Relaxed point defects in SrZr4C3N2 (R-3m)

Each is one defect in a periodic cell, named by the atoms that it adds and removes. Nearby atoms may have rearranged, and its site needn't be the most stable one. Unless it was free, the lattice is the bulk crystal's, which may come from another functional.

Cu in place of one Sr atom (C27CuN18Sr8Zr36), relaxed in r2SCAN:
90
Lattice="-3.3434 3.8606 14.1099 -8.3585 -4.8258 14.1099 -1.6717 -0.9652 28.2198" pbc="T T T"
Zr -1.698 -0.98 2.983
Zr -3.346 -1.932 5.697
Zr -1.669 0.965 5.693
C -1.675 -0.967 7.04
C -1.669 0.957 9.748
C -3.342 -1.93 9.771
Zr -1.663 -0.96 11.161
N -5.023 -2.9 12.324
N -3.343 0.01 12.323
Sr -3.34 -1.928 14.106
Cu -8.354 -4.823 15.203
N -6.692 -3.864 15.902
N -5.015 -0.962 15.865
N -1.664 -0.961 15.862
N -3.34 1.943 15.9
Zr -5.017 -2.897 17.046
Zr -6.685 0 17.045
Zr -3.344 0.003 17.048
Zr -8.358 -2.866 17.092
C -6.68 -1.923 18.441
C -3.339 -1.928 18.421
C -5.013 0.961 18.438
C -8.355 -4.824 18.465
Zr -6.685 -3.86 19.802
Zr -8.355 -0.958 19.798
Zr -5.014 -0.964 19.79
Zr -1.67 -0.964 19.788
Zr -3.342 1.932 19.803
C -5.01 -2.892 21.147
C -6.684 0.004 21.147
C -8.359 -2.891 21.152
C -3.341 0 21.155
Zr -8.356 -4.824 22.528
Zr -6.682 -1.925 22.524
Zr -3.338 -1.927 22.515
Zr -5.008 0.965 22.532
C -6.685 -3.86 23.84
C -8.349 -0.961 23.857
C -5.023 -0.962 23.857
C -1.671 -0.965 23.87
C -3.349 1.937 23.857
Zr -8.355 -2.89 25.255
Zr -5.006 -2.89 25.252
Zr -6.68 0.001 25.27
Zr -3.314 -0.01 25.277
N -9.988 -1.953 26.336
N -3.383 -1.953 26.336
N -8.36 -4.826 26.434
N -6.688 -1.928 26.435
N -5.006 0.96 26.433
Sr -6.684 -3.859 28.2
Sr -10.071 -3.765 28.202
Sr -8.458 -0.972 28.202
Sr -4.909 -0.972 28.201
N -8.359 -2.89 29.996
N -5.008 -2.891 29.997
N -6.684 -0.002 29.974
N -3.33 -0.003 30.01
Zr -8.36 -4.826 31.155
Zr -10.004 -1.945 31.202
Zr -6.686 -1.929 31.155
Zr -5.013 0.963 31.158
C -10.025 -3.866 32.55
C -6.686 -3.86 32.546
C -5.018 -0.961 32.548
C -8.349 -0.963 32.551
Zr -8.35 -2.897 33.908
Zr -6.685 0 33.9
C -8.356 -4.824 35.267
C -10.026 -1.934 35.262
C -6.682 -1.93 35.257
C -5.013 0.967 35.265
Zr -10.025 -3.858 36.628
Zr -6.686 -3.86 36.644
Zr -8.351 -0.964 36.634
Zr -5.011 -0.959 36.642
C -8.35 -2.889 37.967
C -6.688 -0.008 37.967
Zr -8.374 -4.835 39.388
Zr -10.023 -1.93 39.365
Zr -6.682 -1.925 39.38
Zr -5.009 0.996 39.387
N -10.028 -3.813 40.446
N -8.357 -0.967 40.545
Sr -11.639 -2.978 42.312
Sr -8.415 -2.978 42.312
Sr -6.64 0.095 42.311
N -10.026 -1.934 44.106
C -11.704 -2.888 46.66
Zr -11.697 -2.892 50.738

Cu in place of one Zr atom (C27CuN18Sr9Zr35), relaxed in r2SCAN:
90
Lattice="-3.3434 3.8606 14.1099 -8.3585 -4.8258 14.1099 -1.6717 -0.9652 28.2198" pbc="T T T"
Zr -1.671 -0.965 2.955
Zr -3.351 -1.935 5.661
Zr -1.669 0.976 5.662
C -1.667 -0.963 7.061
C -3.337 -1.927 9.761
C -1.668 0.968 9.773
Zr -1.666 -0.962 11.162
N -5.011 -2.893 12.275
N -3.342 0.003 12.328
Sr -8.351 -4.822 14.105
Sr -6.651 -1.948 14.082
Sr -3.373 -1.948 14.082
Sr -5.013 0.96 14.105
N -1.863 -1.076 15.792
N -6.676 -3.854 15.91
N -5.011 -0.973 15.908
N -3.324 1.923 15.886
Zr -5.015 -2.896 17.048
Zr -8.352 -2.844 17.017
Zr -6.725 -0.028 17.02
Zr -3.304 -0.03 17.017
C -8.365 -4.829 18.46
C -6.692 -1.923 18.454
C -3.332 -1.924 18.455
C -5.012 0.977 18.458
Zr -6.69 -3.862 19.782
Zr -8.358 -0.963 19.79
Zr -5.013 -0.959 19.78
Zr -1.669 -0.964 19.791
Zr -3.333 1.927 19.772
C -8.35 -2.899 21.172
C -5.012 -2.894 21.164
C -6.677 0 21.171
C -3.346 0.001 21.171
Zr -8.353 -4.823 22.521
Zr -6.684 -1.93 22.516
Zr -3.34 -1.929 22.522
Zr -5.011 0.964 22.519
C -6.684 -3.859 23.887
C -8.354 -0.967 23.875
C -5.009 -0.964 23.879
C -1.67 -0.964 23.878
C -3.339 1.932 23.883
Zr -6.682 0 25.248
Zr -8.355 -2.897 25.271
Zr -5.018 -2.897 25.271
Zr -3.34 0.009 25.275
N -8.356 -4.824 26.439
N -10.03 -1.928 26.44
N -6.682 -1.927 26.439
N -5.012 0.965 26.438
N -3.34 -1.928 26.454
Sr -5.019 -0.961 28.215
Sr -8.356 -0.925 28.192
Sr -9.988 -3.884 28.286
Sr -6.725 -3.883 28.287
N -8.357 -2.669 29.901
N -5.027 -2.902 29.995
N -6.691 0.007 30.018
N -3.34 0.02 29.996
Zr -9.983 -1.95 31.127
Zr -6.73 -1.949 31.13
Zr -5.022 1.014 31.127
Cu -8.354 -4.823 31.792
C -10.047 -3.848 32.61
C -6.662 -3.846 32.606
C -8.355 -0.974 32.564
C -5.003 -0.968 32.568
Zr -8.357 -2.896 33.9
Zr -6.681 -0.001 33.89
C -8.355 -4.824 35.282
C -10.029 -1.921 35.282
C -6.682 -1.922 35.281
C -5.016 0.963 35.281
Zr -10.029 -3.858 36.636
Zr -6.685 -3.859 36.627
Zr -8.357 -0.963 36.626
Zr -5.014 -0.962 36.629
C -8.358 -2.891 37.985
C -6.683 0.005 37.989
Zr -8.357 -4.825 39.359
Zr -10.03 -1.926 39.381
Zr -6.685 -1.926 39.358
Zr -5.006 0.964 39.385
N -10.028 -3.862 40.55
N -8.353 -0.963 40.549
Sr -11.701 -2.847 42.396
N -9.833 -2.042 44.011
C -11.7 -2.916 46.719
Zr -11.699 -2.895 50.746

Cu in place of one C atom (C26CuN18Sr9Zr36), relaxed in r2SCAN:
90
Lattice="-3.3434 3.8606 14.1099 -8.3585 -4.8258 14.1099 -1.6717 -0.9652 28.2198" pbc="T T T"
Zr -3.336 -1.926 5.7
C -1.669 -0.964 7.051
C -3.337 -1.927 9.781
C -1.673 0.966 9.789
Zr -1.672 -0.965 11.134
N -5.015 -2.895 12.328
N -3.35 0.002 12.339
Sr -6.668 -1.925 14.068
Sr -3.342 -1.929 14.118
Sr -5.008 0.947 14.066
Sr -1.679 0.945 14.064
N -6.707 -3.872 15.889
N -5.016 -0.965 15.879
N -1.671 -0.965 15.878
N -3.343 1.955 15.893
Zr -5.014 -2.895 17.074
Zr -6.673 -0.008 17.094
Zr -3.343 -0.003 17.074
C -6.68 -1.927 18.438
C -3.343 -1.93 18.444
C -5.015 0.958 18.439
Cu -8.357 -4.825 18.493
Zr -8.359 -0.973 19.811
Zr -5.016 -0.964 19.809
Zr -1.67 -0.964 19.809
Zr -6.555 -3.785 19.915
Zr -3.343 1.779 19.915
C -8.359 -2.9 21.157
C -5.014 -2.895 21.168
C -6.691 0.003 21.175
C -3.344 0 21.168
Zr -8.359 -4.826 22.512
Zr -6.689 -1.911 22.555
Zr -3.343 -1.93 22.567
Zr -5.033 0.957 22.553
C -6.685 -3.859 23.9
C -8.358 -0.974 23.889
C -5.012 -0.968 23.883
C -1.675 -0.967 23.882
C -3.343 1.929 23.899
Zr -8.36 -2.901 25.248
Zr -5.02 -2.898 25.262
Zr -6.691 0.005 25.262
Zr -3.344 0.006 25.264
N -5.017 0.959 26.449
N -8.357 -4.825 26.46
N -10.033 -1.925 26.452
N -6.682 -1.927 26.458
N -3.345 -1.931 26.455
Sr -6.688 -3.861 28.184
Sr -8.345 -0.952 28.178
Sr -5.027 -0.95 28.176
Sr -1.673 -0.966 28.2
Sr -3.364 1.934 28.174
N -8.369 -2.888 29.977
N -5.005 -2.89 29.98
N -6.687 -0.001 29.989
N -3.321 -0.012 30.003
Zr -9.912 -1.999 31.046
Zr -3.461 -1.998 31.048
Zr -8.372 -4.834 31.205
Zr -6.687 -1.915 31.204
Zr -5.017 0.967 31.184
C -10.028 -3.871 32.548
C -6.687 -3.86 32.54
C -8.352 -0.961 32.548
C -5.021 -0.961 32.548
Zr -8.366 -2.892 33.92
Zr -6.686 -0.001 33.919
Zr -3.474 0.076 34.025
C -8.354 -4.823 35.284
C -10.034 -1.928 35.267
C -6.686 -1.935 35.285
C -5.015 0.965 35.278
Zr -6.688 -3.861 36.627
Zr -10.013 -3.869 36.665
Zr -8.343 -0.977 36.665
Zr -5.031 -0.977 36.662
C -8.366 -2.891 37.999
C -6.688 0.004 37.993
Zr -8.357 -4.825 39.377
Zr -10.035 -1.929 39.358
Zr -6.684 -1.936 39.372
Zr -5.01 0.961 39.373
N -10.027 -3.866 40.562
N -8.353 -0.963 40.568
N -10.029 -1.943 44.087
Zr -10.031 -3.724 45.156
C -11.71 -2.889 46.658
Zr -11.7 -2.877 50.775

Cu in place of one N atom (C27CuN17Sr9Zr36), relaxed in r2SCAN:
90
Lattice="-3.3434 3.8606 14.1099 -8.3585 -4.8258 14.1099 -1.6717 -0.9652 28.2198" pbc="T T T"
Zr -1.67 -0.964 2.973
Zr -3.339 -1.928 5.689
Zr -1.667 0.964 5.702
C -1.674 -0.966 7.046
C -3.354 -1.936 9.761
C -1.67 0.964 9.788
Zr -1.84 -1.063 11.038
N -5.015 -2.895 12.331
N -3.353 -0.023 12.313
Sr -8.355 -4.824 14.114
Sr -3.339 -1.928 14.112
Sr -5.016 0.961 14.114
Sr -1.769 1.021 14.262
N -6.687 -3.861 15.884
N -5.013 -0.965 15.881
N -1.676 -0.968 15.885
N -3.357 1.936 15.895
Zr -8.346 -2.902 17.098
Zr -5.019 -2.897 17.063
Zr -6.674 -0.008 17.096
Zr -3.354 -0.003 17.094
C -8.356 -4.824 18.445
C -6.686 -1.927 18.441
C -5.018 0.959 18.445
C -3.343 -1.93 18.453
Zr -6.688 -3.861 19.813
Zr -8.358 -0.97 19.798
Zr -5.01 -0.97 19.796
Zr -1.676 -0.968 19.793
Zr -3.342 1.935 19.812
C -8.359 -2.894 21.158
C -5.022 -2.899 21.162
C -6.687 0 21.17
C -3.343 0.007 21.165
Zr -6.668 -1.923 22.489
Zr -3.342 -1.93 22.53
Zr -5.012 0.945 22.49
Zr -8.357 -4.825 22.554
C -6.688 -3.861 23.895
C -8.358 -0.953 23.871
C -5.009 -0.969 23.876
C -1.679 -0.969 23.877
C -3.343 1.933 23.898
Zr -8.359 -2.701 25.146
Zr -5.023 -2.9 25.25
Zr -6.681 -0.003 25.263
Zr -3.342 0.009 25.251
N -10.016 -1.91 26.423
N -6.702 -1.912 26.422
N -5.04 0.968 26.423
Cu -8.358 -4.826 26.549
N -3.343 -1.93 26.461
Sr -8.358 -0.972 28.22
Sr -5.019 -0.963 28.224
Sr -6.591 -3.805 28.373
Sr -3.343 1.818 28.372
N -8.36 -2.896 29.991
N -5.002 -2.888 30.001
N -6.686 0.002 29.991
N -3.345 -0.014 30.005
Zr -8.359 -4.826 31.195
Zr -10.029 -1.917 31.208
Zr -6.687 -1.915 31.206
Zr -5.023 0.958 31.204
C -10.029 -3.862 32.556
C -6.687 -3.86 32.558
C -8.356 -0.966 32.551
C -5.022 -0.964 32.555
Zr -8.363 -2.893 33.908
Zr -6.688 0.007 33.906
C -8.358 -4.826 35.28
C -10.029 -1.931 35.268
C -6.687 -1.93 35.28
C -5.009 0.962 35.275
Zr -10.034 -3.88 36.598
Zr -6.687 -3.861 36.593
Zr -8.343 -0.953 36.599
Zr -5.031 -0.952 36.6
C -8.348 -2.902 37.981
C -6.687 0.007 37.986
Zr -9.862 -2.028 39.256
Zr -8.364 -4.829 39.372
Zr -6.686 -1.923 39.373
Zr -5.007 0.961 39.361
N -10.006 -3.859 40.533
N -8.35 -0.987 40.532
Sr -8.364 -2.892 42.33
N -10.031 -1.931 44.101
C -11.702 -2.893 46.666
Zr -11.721 -2.889 50.708
